Relaxed surfaces of KMoO3 (Cmcm)

Miller indices refer to the conventional cell with roughly a = 3.9 Å, b = 17.8 Å, c = 3.9 Å. A slab's termination, or an adsorbate's site, needn't be the most stable one. Unless it was free, the lattice is the bulk crystal's, which may come from another functional.

A (010) slab (4 K, 4 Mo and 12 O atoms), relaxed in r2SCAN:
20
Lattice="3.8225 0 0 0 4.0059 0 0 0 30.6391" pbc="T T F"
K 0 3.004 7.795
O 1.911 1.001 7.938
Mo 1.911 1.001 9.75
O 1.911 3.004 9.827
O 0 1.001 9.869
O 0 3.004 11.926
O 1.911 1.001 11.969
Mo 1.911 3.004 12.046
O 1.911 3.004 13.862
K 0 1.001 14.023
K 1.911 3.004 16.616
O 0 1.001 16.777
Mo 0 1.001 18.593
O 1.911 1.001 18.713
O 0 3.004 18.67
O 0 1.001 20.812
O 1.911 3.004 20.77
Mo 0 3.004 20.889
O 0 3.004 22.701
K 1.911 1.001 22.844
